Relaxed structures: Au3Ir on amorphous Al2O3

The learned potential PET-MAD made the oxide and the electrode by melting and quenching. DFT then relaxed the atoms toward forces of 0.1 eV/Å.

A periodic stack of oxide and electrode (Al58Au56Ir19O87), relaxed in r2SCAN:
220
Lattice="10.5 0 0 0 10.5 0 0 0 28.5818" pbc="T T T"
O 8.654 2.686 0.246
O 0.528 6.989 0.376
O 6.137 6.993 0.417
O 8.563 8.617 0.43
Al 1.278 3.319 0.481
Al 8.161 10.417 0.536
O 8.757 6.113 0.619
O 4.071 10.49 0.564
O 3.075 2.839 0.763
Al 4.39 1.617 0.868
Al 4.843 6.056 1.142
O 1.515 9.71 1.131
O 10.414 4.287 1.181
Al 7.175 8.037 1.335
O 0.691 1.78 1.447
O 3.227 6.656 1.48
O 6.684 9.663 1.583
Al 10.194 5.953 1.759
Al 8.905 2.594 2.004
O 8.299 0.905 2.053
O 5.558 1.706 2.169
O 7.575 3.735 2.545
O 5.528 5.31 2.539
Al 6.656 0.376 2.849
Al 1.757 9.794 2.838
O 7.125 7.312 2.947
O 0.871 6.548 2.967
Al 7.419 5.461 3.123
Al 2.565 6.809 3.088
Al 0.752 1.597 3.234
Al 6.189 2.898 3.3
O 9.951 2.789 3.439
O 9.155 5.816 3.364
O 2.448 0.821 3.456
O 0.162 10.355 3.527
O 2.512 8.463 3.757
O 3.095 5.463 4.068
O 5.799 9.746 4.126
O 6.97 1.586 4.232
Al 4.914 5.246 4.221
O 4.857 3.45 4.296
Al 6.335 8.056 4.323
Al 10.379 6.468 4.457
O 6.781 5.061 4.756
O 5.012 6.977 4.811
O 1.167 2.281 5.084
Al 10.296 3.378 5.073
Al 2.385 1.064 5.243
O 0.192 8.039 5.245
Al 10.352 9.817 5.176
O 0.562 5.017 5.337
Al 2.189 8.521 5.593
Al 2.346 5.201 5.695
O 7.369 8.139 5.734
Al 5.083 10.348 5.689
O 4.033 1.295 5.812
O 8.958 0.104 5.901
Al 7.595 1.624 5.882
O 8.776 3.066 5.901
O 1.503 10.142 5.855
Al 4.666 2.974 6.007
O 3.954 9.055 6.139
Al 7.492 4.308 6.217
O 2.613 6.9 6.242
O 3.513 4.187 6.441
O 6.363 2.956 6.537
Al 4.353 7.348 6.463
O 6.539 0.258 6.609
Al 7.821 9.556 6.774
O 8.123 5.603 7.125
Al 7.276 7.084 7.277
O 5.567 6.857 7.536
O 7.977 8.479 8.104
Au 10.335 7.588 9.223
Au 1.645 9.942 9.188
Au 0.4 4.87 9.328
Au 0.921 2.14 9.383
Au 2.545 7.136 9.361
Au 9.229 0.388 9.481
Au 8.667 3.008 9.629
Au 3.124 4.279 9.565
Au 6.398 1.061 9.725
Au 3.644 1.541 9.671
Au 5.872 3.754 9.793
Au 8.176 5.726 9.774
Au 5.324 6.495 9.902
Au 4.205 9.296 10.015
Au 6.973 8.862 10.197
Au 0.065 9.394 11.309
Au 0.235 6.397 11.731
Au 1.221 3.659 11.814
Au 2.964 6.063 11.872
Au 7.48 3.568 12.13
Au 7.836 0.868 12.168
Au 2.116 1.084 12.227
Au 4.283 3.46 12.183
Au 4.954 0.808 12.254
Ir 8.057 6.162 12.374
Ir 5.568 5.911 12.506
Ir 5.448 8.712 12.498
Au 2.597 8.893 12.476
Ir 8.216 8.739 12.587
Au 10.141 1.654 13.448
Au 9.8 4.376 13.77
Ir 10.48 9.481 13.9
Ir 1.578 6.121 14.16
Ir 9.63 7.12 14.165
Ir 4.084 7.252 14.306
Ir 6.785 7.534 14.285
Au 1.883 3.405 14.463
Au 7.583 2.415 14.647
Ir 4.41 4.73 14.623
Ir 7.079 5.033 14.599
Ir 4.429 9.796 14.599
Au 4.62 2.037 14.685
Au 8.114 10.287 14.923
Au 1.774 0.703 15.087
Ir 1.908 8.455 15.201
Ir 0.3 6.584 16.347
Ir 8.214 6.983 16.33
Ir 6.283 8.915 16.345
Au 9.816 1.578 16.447
Ir 2.895 6.08 16.377
Ir 5.601 6.38 16.405
Au 9.143 4.301 16.492
Au 10.18 9.312 16.622
Au 3.269 3.393 16.836
Au 6.263 3.727 16.837
Ir 3.872 8.47 16.831
Au 3.808 0.69 16.947
Au 6.656 1.048 16.887
Au 1.079 4.544 18.156
Au 8.073 8.831 18.515
Au 0.885 1.831 18.665
Au 7.32 5.79 18.7
Au 4.547 4.979 18.774
Au 10.001 6.84 18.916
Au 2.434 7.005 18.875
Au 8.597 0.967 19.078
Au 5.351 7.722 19.056
Au 9.1 3.721 19.166
Au 3.144 9.695 19.216
Au 3.584 2.221 19.33
Au 0.337 9.607 19.251
Au 5.852 10.426 19.303
Au 6.338 2.721 19.385
Au 1.913 0.739 21.036
O 1.986 6.496 21.061
Au 10.168 2.271 21.233
O 9.609 7.662 21.28
O 7.863 4.743 21.598
O 4.713 4.872 21.564
O 5.926 2.217 21.807
Al 6.418 5.547 21.944
O 6.654 7.247 21.905
Al 3.381 6.021 21.978
Al 0.546 6.965 21.964
Al 8.237 8.134 22.233
O 7.194 9.58 22.178
Al 6.522 0.688 22.499
Al 9.212 4.209 22.524
Al 5.14 3.474 22.705
O 10.493 5.431 22.829
O 4.065 7.462 22.832
Al 5.6 8.53 22.765
O 4.944 10.244 22.991
O 1.138 7.923 23.348
O 2.63 5.437 23.5
O 5.912 4.915 23.657
O 4.118 2.537 23.823
O 7.211 1.267 23.941
O 8.843 7.829 23.939
O 8.899 3.728 24.14
Al 4.147 0.68 24.18
Al 1.032 5.176 24.244
Al 2.681 7.265 24.213
O 6.207 7.945 24.353
Al 5.62 6.298 24.737
O 2.461 1 24.751
Al 8.041 2.431 24.827
Al 10.436 7.854 24.835
Al 2.676 2.779 24.874
O 1.139 3.56 24.98
O 2.982 8.888 25.178
O 1.145 6.573 25.332
Al 7.742 7.892 25.393
O 0.148 9.617 25.394
O 4.041 6.591 25.452
Al 1.804 10.122 25.627
O 5.035 0.723 25.744
O 9.389 1.684 25.789
O 7.78 9.645 25.936
O 6.843 2.816 26.124
O 6.8 6.381 26.105
Al 5.172 2.383 26.255
Al 10.444 3.066 26.276
O 3.658 3.288 26.254
Al 9.321 10.474 26.265
O 9.297 7.576 26.414
Al 4.014 8.062 26.389
Al 6.261 10.224 26.653
O 9.752 4.477 26.925
O 5.373 8.828 27.016
O 1.916 10.44 27.341
O 0.903 2.338 27.603
Al 6.35 5.807 27.665
O 2.934 7.901 27.797
O 7.048 0.734 27.913
Al 7.097 2.603 27.941
O 9.677 0.099 28.02
Al 3.639 3.861 27.957
O 5.204 2.538 28.075
O 4.678 5.267 28.145
Al 9.51 7.411 28.13
O 7.174 4.406 28.159
O 2.114 4.792 28.214
Al 8.961 4.442 28.435
Al 0.744 0.716 28.534
Al 2.141 6.508 28.535
Al 2.829 9.527 28.547

A periodic stack of oxide and electrode (Al58Au56Ir19O87), relaxed in r2SCAN:
220
Lattice="10.5 0 0 0 10.5 0 0 0 28.4012" pbc="T T T"
O 9.808 0.929 0.056
O 6.999 2.44 0.328
O 2.31 1.692 0.407
O 6.728 7.533 0.493
O 2.071 9.792 0.476
Al 2.059 7.933 0.621
O 3.982 7.964 0.799
Al 8.142 1.176 0.857
Al 0.245 9.965 0.889
O 4.98 3.658 1.088
Al 6.797 4.147 1.149
O 0.173 3.162 1.253
Al 1.299 4.649 1.324
O 2.11 6.356 1.465
O 0.44 8.285 1.601
Al 2.475 0.612 1.819
O 10.253 5.4 2.014
Al 7.051 7.27 2.248
O 6.491 5.618 2.276
O 0.772 0.418 2.424
Al 9.57 3.817 2.442
O 8.524 0.718 2.455
Al 3.999 3.411 2.54
O 7.84 3.673 2.484
Al 4.355 8.354 2.471
O 2.507 4.333 2.726
Al 10.347 7.029 2.661
O 3.513 9.825 2.844
O 3.523 1.752 2.887
O 6.045 8.551 3.005
Al 2.527 6.059 3.137
O 8.629 7.401 3.067
Al 9.919 1.023 3.424
O 3.963 6.96 3.516
O 9.941 2.793 3.847
O 5.042 3.912 3.895
Al 6.859 4.632 3.862
O 1.105 6.72 3.929
Al 4.028 0.533 4.039
O 5.764 0.494 4.555
O 8.773 5.205 4.57
Al 6.258 9.282 4.671
O 6.556 6.282 4.801
Al 8.298 6.921 4.861
O 9.729 0.263 5.019
O 7.284 3.255 5.071
Al 4.867 6.757 5.089
Al 9.037 3.597 5.174
O 7.737 8.696 5.332
O 3.157 0.235 5.541
Al 4.135 3.865 5.457
O 4.879 8.5 5.542
O 2.581 3.043 5.555
Al 6.409 1.841 5.658
Al 0.965 6.806 5.725
O 9.829 7.539 5.705
O 4.029 5.513 5.907
Al 9.351 9.223 5.899
O 2.151 7.963 6.234
O 4.854 2.42 6.288
O 0.893 5.157 6.291
Al 3.379 9.137 6.422
O 9.951 2.805 6.472
Al 9.371 1.127 6.65
Al 1.17 3.458 6.618
O 7.614 1.16 6.683
Al 3.206 1.637 6.689
O 9.765 10.08 7.365
O 1.778 2.087 7.625
Au 2.545 5.421 8.147
Au 3.976 10.21 8.599
Au 7.066 1.933 8.845
Au 6.574 7.063 8.888
Au 5.022 4.822 9.177
Au 6.717 9.736 9.209
Au 7.823 4.59 9.266
Au 3.934 7.594 9.429
Au 0.026 4.757 9.518
Au 10.087 9.613 9.453
Au 4.481 2.176 9.716
Au 1.212 7.301 9.748
Au 1.715 1.54 9.752
Au 9.549 2.149 10.013
Au 8.939 7.128 10.23
Au 2.573 4.218 10.546
Au 2.464 9.531 11.033
Au 7.025 2.497 11.442
Au 8.265 10.442 11.386
Au 4.993 0.144 11.548
Au 6.218 8.105 11.476
Ir 6.478 5.345 11.559
Ir 10.492 8.601 11.885
Au 3.852 6.337 11.966
Ir 0.409 0.678 12.052
Au 0.542 3.377 12.217
Ir 4.657 3.649 12.217
Ir 8.903 5.215 12.237
Ir 2.863 1.833 12.29
Au 1.082 6.054 12.429
Au 4.053 8.709 13.414
Ir 8.617 3.022 13.584
Au 6.815 10.428 13.659
Ir 9.46 7.172 13.817
Ir 9.564 9.867 13.885
Ir 1.88 0.116 14.002
Ir 5.569 5.172 14.011
Au 6.585 7.707 14.115
Ir 6.223 2.62 14.18
Ir 1.207 8.277 14.179
Ir 4.317 0.828 14.393
Ir 3.678 3.323 14.52
Ir 7.925 5.264 14.52
Ir 0.02 1.847 14.553
Au 3.177 6.414 14.726
Au 1.204 4.419 14.824
Au 8.263 1.015 15.797
Ir 2.289 1.656 15.933
Au 8.548 8.44 16.116
Au 3.214 9.354 16.139
Au 5.938 9.961 16.219
Au 9.689 5.734 16.385
Au 0.316 10.072 16.4
Ir 4.859 2.208 16.498
Au 7.414 3.524 16.596
Au 4.282 4.917 16.724
Au 6.599 6.46 16.655
Au 1.446 7.282 16.726
Au 0.065 3.067 16.955
Au 8.21 10.215 18.341
Au 2.648 3.248 18.461
Au 2.93 0.624 18.585
Au 5.513 8.557 18.571
Au 5.652 0.71 18.743
Au 0.199 0.917 18.846
Au 5.449 3.346 18.925
Au 2.846 8.511 18.922
Au 8.018 4.965 18.998
Au 2.728 5.86 18.954
Au 0.051 6.113 19.031
Au 8.059 7.623 18.983
Au 0.127 8.757 18.95
Au 8.103 2.29 19.064
Au 5.437 5.988 19.184
Au 0.103 3.515 19.573
Al 3.199 0.467 21.242
O 4.546 1.742 21.338
O 7.662 8.404 21.409
O 7.441 0.831 21.54
O 2.044 9.707 21.531
O 4.651 4.354 21.733
O 9.979 3.337 21.791
O 9.87 0.592 21.865
O 2.184 1.928 21.89
Al 8.81 2.008 21.948
Al 8.499 9.819 22.022
O 4.659 9.924 21.998
Al 5.787 0.816 22.148
Al 3.643 3.022 22.201
Al 0.633 10.001 22.416
O 5.433 7.099 22.467
Al 7.265 7.119 22.463
Al 1.013 3.06 22.57
O 9.95 8.733 22.73
O 2.215 4.325 22.832
O 7.225 5.28 22.773
Al 5.416 5.367 22.817
Al 4.543 8.524 23.013
O 8.267 2.54 23.612
O 5.989 1.371 23.78
O 8.109 10.074 23.772
Al 8.12 4.287 23.974
O 3.88 2.848 24.06
O 7.836 7.435 24.096
O 3.131 8.493 24.113
O 1.008 10.411 24.158
O 0.638 2.675 24.294
Al 3.154 4.425 24.309
Al 9.144 8.652 24.344
O 4.709 5.32 24.492
O 5.499 8.924 24.475
Al 7.636 1.073 24.623
O 9.543 4.883 24.844
Al 1.652 8.956 24.93
Al 0.381 1.19 25.199
Al 4.989 1.928 25.166
O 0.158 8.072 25.23
Al 0.45 4.032 25.397
Al 6.779 8.134 25.355
O 7.22 4.384 25.538
Al 4.101 9.408 25.526
O 2.02 4.883 25.585
O 9.225 0.841 25.708
O 3.932 0.661 25.792
O 6.532 1.095 26.083
Al 5.563 5.014 26.086
O 8.19 8.884 26.094
O 2.517 9.343 26.412
O 6.409 6.74 26.455
O 1.324 1.42 26.64
O 4.994 3.305 26.553
Al 8.71 4.603 26.613
O 10.119 3.517 26.902
Al 10.487 7.601 26.917
O 5.26 8.963 26.929
O 9.259 6.361 27.12
Al 8.93 10.234 27.107
Al 2.519 5.527 27.208
O 4.253 5.958 27.224
Al 5.999 0.031 27.384
Al 2.751 0.513 27.368
O 1.571 7.037 27.483
Al 7.662 6.649 27.731
O 10.139 9.095 27.76
Al 5.096 7.449 27.898
Al 0.743 2.447 28.103
Al 5.269 2.519 28.147
O 1.885 4.227 28.14
O 7.518 4.919 28.09
O 4.685 0.859 28.226
O 7.514 10.341 28.245

A periodic stack of oxide and electrode (Al58Au56Ir19O87), relaxed in r2SCAN:
220
Lattice="10.5 0 0 0 10.5 0 0 0 28.7608" pbc="T T T"
O 8.419 8.654 0.03
O 0.578 1.083 0.238
O 5.986 0.461 0.309
Al 6.643 9.249 0.278
O 8.228 2.292 0.397
Al 6.456 6.147 0.436
O 5.767 7.726 0.364
Al 9.39 7.324 0.608
Al 9.753 1.834 1.081
Al 2.094 1.68 1.225
O 4.933 5.276 1.233
Al 3.372 6.269 1.195
O 8.035 6.419 1.423
Al 1.817 8.941 1.454
Al 7.056 1.21 1.631
O 0.363 7.793 1.662
O 3.135 2.967 1.972
O 3.146 7.878 2.127
O 6.959 9.858 2.124
O 2.173 0.086 2.165
O 6.009 2.481 2.189
O 2.086 5.438 2.212
O 0.593 2.436 2.296
Al 4.819 3.692 2.263
O 8.847 1.136 2.465
Al 0.906 6.566 2.915
Al 8.143 6.139 3.121
Al 2.345 3.861 3.302
O 9.889 5.757 3.379
Al 10.082 1.641 3.575
O 7.199 4.843 3.741
Al 6.785 9.14 3.669
O 4.059 4.405 3.758
Al 2.213 0.486 3.882
O 7.989 7.752 3.949
Al 3.494 8.016 3.929
O 5.36 8.148 4.095
O 1.577 7.601 4.203
O 0.489 0.32 4.398
O 2.553 2.139 4.398
O 9.612 2.922 4.621
O 1.333 4.644 4.626
O 3.24 9.736 4.563
Al 10.046 4.642 4.805
O 6.809 10.424 5.027
Al 4.257 5.048 5.35
O 3.744 6.765 5.29
O 5.272 2.601 5.469
Al 7.213 4.587 5.455
Al 8.509 7.426 5.623
O 8.734 5.644 5.72
Al 3.606 2.36 5.824
Al 5.398 7.371 5.77
Al 6.583 1.615 5.949
Al 1.131 7.688 5.922
O 9.935 8.403 5.91
O 5.828 5.573 5.999
Al 0.086 10.101 6.008
O 7.701 3.01 6.253
Al 9.438 2.559 6.417
O 3.213 4.033 6.423
O 7.05 7.992 6.43
Al 3.304 9.858 6.364
Al 1.572 4.683 6.45
O 1.631 9.29 6.567
Al 6.392 9.627 6.625
O 9.714 0.887 6.72
O 0.057 3.864 6.722
O 4.751 8.891 6.692
O 3.331 0.998 6.854
O 1.347 6.322 6.904
O 6.506 0.638 7.409
Au 0.574 1.765 9.313
Au 3.312 1.057 9.376
Au 7.708 5.376 9.416
Au 2.701 3.824 9.522
Au 10.44 4.594 9.533
Au 4.942 6.01 9.469
Au 2.029 6.599 9.488
Au 9.752 7.405 9.47
Au 6.932 8.075 9.539
Au 4.213 8.725 9.473
Au 9.103 10.14 9.494
Au 8.397 2.645 9.64
Au 5.623 3.313 9.575
Au 1.297 9.408 9.632
Au 6.307 0.544 9.694
Ir 9.723 1.257 11.683
Au 3.181 9.799 11.744
Au 4.595 1.681 11.804
Ir 1.842 1.896 11.789
Au 4.277 4.433 11.812
Ir 1.404 4.826 11.849
Au 3.586 7.055 11.809
Au 7.624 9.423 11.806
Au 7.228 4.26 11.933
Au 8.475 6.77 11.924
Au 0.777 7.59 11.968
Ir 7.259 1.585 12.099
Ir 0.744 10.239 12.861
Ir 0.077 3.056 13.204
Au 5.464 8.451 13.27
Ir 2.599 3.468 13.79
Ir 10.308 5.516 13.784
Ir 8.715 0.396 13.891
Ir 2.883 0.878 14.07
Au 5.407 3.196 14.116
Ir 2.254 5.993 14.093
Au 5.76 0.478 14.171
Ir 8.117 2.882 14.174
Au 4.982 5.932 14.16
Au 7.667 5.581 14.291
Au 7.968 8.324 14.34
Au 2.902 8.635 14.319
Au 0.184 8.171 14.569
Ir 0.442 0.977 15.048
Ir 10.258 3.542 15.597
Ir 3.46 2.417 16.039
Ir 2.109 4.534 16.171
Ir 3.888 10.406 16.308
Au 4.767 7.636 16.405
Au 10.017 6.102 16.549
Au 6.655 9.684 16.516
Au 8.714 1.312 16.684
Au 6.022 1.923 16.703
Au 7.812 4.068 16.742
Au 4.963 4.706 16.662
Au 2.117 7.191 16.657
Au 7.341 6.852 16.751
Au 9.379 9.061 16.769
Ir 1.522 10.059 16.84
Ir 1.189 2.186 17.118
Au 3.317 8.72 18.873
Au 5.366 0.217 19.012
Au 2.724 1.047 19.078
Au 4.732 3.118 19.123
Au 2.005 3.934 19.107
Au 9.656 4.49 19.143
Au 4.008 5.943 19.117
Au 8.075 9.989 19.132
Au 6.792 5.174 19.231
Au 1.174 6.6 19.215
Au 8.885 7.201 19.192
Au 6.071 7.904 19.206
Au 0.465 9.358 19.179
Au 10.299 1.721 19.297
Au 7.544 2.417 19.251
Al 8.534 10.181 21.581
O 9.607 1.148 21.668
O 10.203 9.26 21.66
O 3.063 7.13 21.835
Al 8.24 2.42 21.922
O 3.877 4.285 22.037
O 2.497 10.249 21.955
O 4.704 1.676 22.134
O 1.428 2.062 22.136
Al 0.664 0.266 22.205
O 7.29 0.864 22.188
O 6.952 3.693 22.264
O 5.178 9.186 22.273
Al 3.369 8.728 22.41
Al 3.006 1.401 22.506
Al 5.238 3.389 22.546
O 7.972 8.778 22.645
O 9.307 3.627 22.694
Al 2.962 5.604 22.669
Al 9.583 7.976 22.729
Al 5.725 0.355 22.751
O 9.299 6.237 22.899
Al 0.531 3.352 22.971
O 1.269 4.996 23.035
Al 6.384 8.045 22.98
Al 7.978 4.978 23.205
O 6.671 6.343 23.233
O 0.706 10.434 23.943
Al 0.2 6.027 24.032
O 0.354 7.789 23.959
O 3.097 8.519 24.148
O 3.027 1.48 24.268
O 5.243 3.288 24.318
O 3.498 5.805 24.377
O 5.589 0.4 24.474
O 0.533 2.757 24.615
O 5.858 8.174 24.7
Al 1.454 8.873 24.887
Al 1.437 1.14 25.048
O 7.888 5.085 25.021
Al 4.176 7.354 25.143
Al 4.548 1.81 25.197
Al 6.839 6.555 25.17
Al 4.491 4.581 25.292
O 0.019 5.377 25.662
O 5.328 5.992 25.924
Al 5.446 9.729 25.95
O 1.867 10.129 26.091
O 3.685 3.279 26.162
Al 0.179 3.518 26.204
O 8.194 7.281 26.165
O 1.674 7.484 26.227
O 4.596 0.705 26.605
O 4.206 8.482 26.557
O 1.134 1.883 26.711
Al 8.793 5.554 26.67
O 9.854 9.852 26.831
O 9.112 3.689 26.972
Al 8.449 8.876 27.001
O 6.818 9.524 27.04
Al 2.497 2.888 27.334
Al 1.138 6.075 27.255
O 1.445 4.294 27.382
Al 2.728 8.266 27.429
Al 0.804 0.056 27.495
O 6.016 2.84 27.582
Al 7.599 3.402 27.903
O 7.378 5.207 27.978
O 10.031 6.363 28.019
Al 5.027 1.522 28.082
O 2.6 6.689 28.403
O 3.233 1.861 28.55
O 1.867 9.343 28.525

A periodic stack of oxide and electrode (Al58Au56Ir19O87), relaxed in r2SCAN:
220
Lattice="10.5 0 0 0 10.5 0 0 0 28.1654" pbc="T T T"
O 9.095 5.343 0.003
O 8.397 10.323 0.247
O 8.249 2.406 0.534
Al 5.101 4.587 0.547
Al 7.824 6.519 0.641
O 5.51 2.817 0.782
O 6.072 5.988 0.8
O 3.367 4.746 0.985
O 4.765 0.161 1.144
O 3.936 7.959 1.117
Al 2.294 7.07 1.247
O 0.838 5.87 1.302
Al 3.122 9.629 1.292
Al 0.932 1.569 1.412
O 7.169 8.014 1.647
Al 7.071 2.632 1.761
Al 8.685 0.159 1.914
O 1.765 2.97 1.933
O 2.342 0.597 1.989
Al 5.479 7.481 1.968
O 1.646 8.615 1.987
O 8.578 6.148 2.307
O 7.158 0.93 2.541
O 10.051 1.21 2.454
Al 2.321 4.569 2.518
O 9.404 9.195 2.581
Al 5.549 0.199 2.737
Al 10.248 5.75 2.714
O 6.86 3.913 2.871
O 2.747 6.307 2.871
Al 8.373 7.835 2.961
Al 2.916 1.955 3.142
O 5.396 9.009 3.157
O 5.347 6.436 3.501
Al 0.586 8.676 3.455
O 3.472 3.641 3.589
O 4.497 1.206 3.736
O 0.741 4.646 3.654
O 10.092 7.178 3.856
Al 6.571 5.181 4.003
Al 0.022 1.085 4.137
O 1.681 1.598 4.383
Al 3.535 6.787 4.375
O 7.651 7.879 4.623
O 0.161 9.914 4.678
O 2.018 8.019 4.828
Al 6.012 8.624 4.786
O 9.181 1.667 5.11
Al 4.024 4.016 5.233
O 7.981 5.322 5.218
O 6.237 10.329 5.327
O 5.661 4.558 5.44
Al 1.179 4.684 5.369
O 2.888 5.39 5.446
Al 9.059 6.778 5.45
Al 4.885 1.178 5.549
O 4.497 7.962 5.486
Al 7.622 0.923 5.845
O 6.427 2.193 6.001
O 3.408 0.137 6.098
Al 2.156 1.601 6.139
O 3.72 2.529 6.082
O 0.158 5.899 6.073
Al 3.137 8.922 6.113
O 1.026 3.202 6.279
Al 7.156 3.914 6.323
Al 0.997 7.419 6.312
O 9.875 8.152 6.434
Al 10.062 9.915 6.406
Al 10.014 2.331 6.69
O 0.621 0.829 6.833
O 8.552 0.037 6.993
O 8.614 3.263 7.087
O 2.104 8.242 7.337
Au 7.125 5.299 8.85
Au 6.503 8.037 9.013
Au 5.947 0.302 9.328
Au 5.338 3.162 9.257
Au 10.322 4.726 9.344
Au 8.168 2.534 9.426
Au 4.434 6.2 9.376
Au 1.696 6.871 9.36
Au 9.346 7.309 9.352
Au 8.709 9.997 9.417
Au 2.668 3.982 9.535
Au 3.261 1.233 9.575
Au 0.55 2.105 9.628
Au 1.091 9.88 9.736
Au 3.899 8.999 9.936
Au 7.79 6.406 11.476
Au 9.371 1.069 11.634
Au 6.367 1.942 11.55
Au 5.326 4.824 11.621
Au 9.023 3.915 11.708
Ir 2.666 5.802 11.736
Ir 0.127 6.225 11.725
Au 6.685 8.947 11.666
Ir 9.777 8.855 11.695
Ir 1.954 8.32 11.839
Au 1.828 3.232 12.229
Au 1.864 0.528 12.546
Ir 4.356 7.707 12.484
Au 4.632 0.086 12.868
Au 4.369 2.829 13.384
Au 7.407 0.421 13.645
Au 10.182 2.514 13.844
Au 7.293 3.22 13.792
Ir 0.396 7.803 13.799
Ir 8.324 8.322 13.784
Ir 1.298 5.346 13.941
Ir 3.909 5.608 13.916
Ir 9.189 5.658 13.885
Au 6.522 5.907 13.862
Ir 10.142 10.258 14.011
Ir 2.766 8.881 14.212
Au 5.704 8.51 14.72
Au 3.334 0.959 15.317
Au 2.977 3.719 15.744
Ir 2.617 6.744 15.752
Ir 10.491 6.447 15.986
Ir 8.003 7.026 15.954
Ir 8.569 9.525 16.026
Au 8.425 1.713 16.085
Au 5.58 3.143 16.084
Ir 0.691 8.952 16.058
Au 5.906 0.414 16.155
Au 0.74 1.149 16.177
Au 0.309 3.808 16.164
Au 8.059 4.383 16.246
Au 5.245 6.041 16.328
Au 3.882 8.94 16.759
Ir 6.612 8.459 17.536
Ir 9.473 7.983 17.984
Au 2.173 5.258 18.168
Au 9.869 5.371 18.437
Au 7.528 0.469 18.476
Au 2.27 2.626 18.527
Au 1.659 7.875 18.454
Au 2.422 10.49 18.51
Au 9.993 2.668 18.63
Au 7.039 5.905 18.627
Au 10.208 10.473 18.61
Au 7.29 3.178 18.74
Au 4.856 1.651 18.866
Au 4.69 4.295 18.851
Au 4.335 6.95 18.915
Au 4.881 9.517 19.424
Au 7.588 8.382 19.933
O 9.831 5.785 20.624
Al 10.097 7.507 20.777
Au 6.615 0.24 21.028
O 0.124 0.295 21.252
O 1.193 8.003 21.568
Al 1.436 9.798 21.709
O 3.112 10.431 21.686
Al 9.422 4.612 21.804
O 7.686 4.316 21.911
O 8.838 8.12 21.868
O 10.372 3.086 22.004
Al 9.686 1.425 22.128
Al 3.881 1.429 22.166
O 7.958 1.638 22.186
O 5.223 2.642 22.169
O 2.829 2.861 22.512
O 1.136 5.438 22.541
O 6.351 6.995 22.515
Al 6.884 2.949 22.756
Al 1.351 3.711 22.766
Al 2.174 6.864 22.757
O 3.708 5.538 22.922
O 3.62 8.005 22.95
Al 4.287 3.89 23.101
Al 7.573 8.254 23.069
Al 7.452 5.67 23.24
O 9.23 5.392 23.42
Al 4.841 6.804 23.413
O 1.563 9.898 23.52
Al 3.335 9.623 23.611
O 7.127 9.794 23.629
O 4.256 0.643 23.805
O 6.135 4.532 23.764
O 9.688 0.831 23.868
Al 7.942 0.638 24.337
Al 0.249 5.649 24.32
O 6.783 2.006 24.424
O 0.936 3.94 24.458
O 1.418 7.052 24.495
O 7.746 7.164 24.486
Al 0.56 0.149 24.706
O 4.37 3.282 24.818
Al 5.118 1.681 24.941
O 5.178 6.499 25.169
O 3.369 8.959 25.351
Al 5.414 4.697 25.511
O 1.31 1.52 25.587
Al 0.565 3.111 25.918
Al 1.814 8.09 25.933
O 10.071 5.595 25.972
Al 6.775 7.064 25.958
O 8.274 0.252 26.084
O 0.838 9.601 26.112
O 9.343 2.927 26.348
O 7.042 5.119 26.259
O 5.03 0.833 26.519
Al 8.691 4.608 26.618
O 6.022 8.809 26.576
Al 4.449 9.587 26.581
Al 1.712 0.55 27.048
O 4.495 4.398 27.038
Al 7.68 9.355 27.145
O 1.283 4.144 27.212
O 7.97 7.579 27.282
Al 8.951 1.396 27.453
O 1.665 7.086 27.453
Al 0.379 5.73 27.644
O 2.968 2.036 27.716
Al 2.906 3.808 27.691
O 2.975 9.907 27.667
O 0.305 1.151 27.996
Al 4.599 1.489 28.148
